Relaxed surfaces of Mo7Mg3O24 (R3)

Miller indices refer to the conventional cell with roughly a = 9.4 Å, c = 23.6 Å. A slab's termination, or an adsorbate's site, needn't be the most stable one. Unless it was free, the lattice is the bulk crystal's, which may come from another functional.

A (10-17) slab (9 Mg, 21 Mo and 72 O atoms), relaxed in r2SCAN+U with the first 25 atoms held:
102
Lattice="9.4152 0 0 -4.7076 20.6655 0 0 0 28.0411" pbc="T T F"
O 2.54 10.658 5.743
O -1.686 9.702 6.432
O 0.818 8.915 7.14
Mo 2.066 10.164 7.283
O -1.029 7.11 7.8
Mo -1.298 8.887 7.856
O 1.059 15.699 8.047
O 1.378 11.523 8.144
O 3.613 9.506 8.215
O 4.122 4.284 8.486
Mg -0.09 5.715 8.605
O 6.255 8.762 8.597
O -0.545 9.875 9.101
O 6.365 2.479 9.237
O 1.682 5.476 9.18
O 4.17 7.089 9.185
Mo 3.378 5.403 9.506
O 3.626 1.562 9.627
O 8.376 4.452 9.615
Mo 4.708 8.845 9.576
Mg 0 11.819 9.628
Mo 1.315 15.267 9.692
O 0.586 13.732 10.023
O 3.018 15.208 10.011
O 5.211 10.634 10.059
O -1.824 12.234 10.284
Mo 7.359 3.21 10.389
O 0.541 16.552 10.741
O 3.164 9.074 10.827
Mo 6.04 11.963 11.008
O 5.092 13.411 10.965
O 3.643 4.907 11.149
Mo 3.421 1.008 11.204
O 5.64 8.173 11.157
O 1.049 11.013 11.239
O 8.457 1.921 11.274
O -0.672 20.012 11.303
Mg 4.376 15.274 11.363
Mg 0.123 18.227 11.531
O 6.366 3.976 11.587
O 1.574 1.114 11.728
O 4.146 17.278 11.819
O -3.052 15.583 11.979
Mo 2.148 9.951 12.06
O 4.254 2.103 12.273
O 1.754 18.693 12.514
O 4.276 20.142 12.502
Mg 4.652 4.133 12.75
O 6.22 11.394 12.657
Mo 0.042 1.35 12.76
Mo 3.461 18.514 12.836
Mo 5.893 7.685 12.915
O -1.214 17.585 12.88
O 1.245 8.762 12.984
O 3.215 10.883 13.099
O 3.519 14.65 13.106
O 5.268 6.107 13.186
O 0.447 3.1 13.274
O 7.608 7.729 13.3
Mo -2.132 16.182 13.315
O 7.839 1.481 13.829
O 2.903 4.479 13.754
O 5.006 8.836 13.889
Mg 5.002 10.837 14.148
O -0.982 14.808 14.059
Mg -0.042 7.849 14.159
O 0.968 0.756 14.345
O 5.669 3.414 14.33
Mo 1.311 4.387 14.428
O 0.573 6.012 14.447
O 3.651 18.017 14.488
O -3.225 16.628 14.556
Mo 3.47 14.042 14.73
O 4.498 12.652 14.871
Mo 6.922 2.493 15.096
O -0.386 9.412 15.343
O 1.696 13.57 15.254
O -0.615 12.496 15.434
O 6.446 10.666 15.534
Mo -0.018 14.257 15.502
O 0.851 15.957 15.68
O 8.036 3.583 15.772
O 4.055 15.286 15.756
O 1.501 3.758 15.981
Mo -1.297 10.772 16.008
Mo 1.295 0.119 16.073
Mg 4.829 17.237 16.107
O -3.742 19.072 16.108
O 6.183 1.395 16.3
O 0.725 18.93 16.425
O 3.005 0.4 16.517
Mg 4.862 0.078 16.569
Mo 1.358 17.339 16.909
O 0.242 0.88 17.148
O -0.815 14.535 17.06
O 3.072 17.413 17.179
O -3.276 16.413 17.396
O -1.193 10.72 17.686
O 5.89 13.598 17.665
Mo -2.547 14.939 18.045
O 0.611 16.895 18.356
O -2.358 15.039 19.723
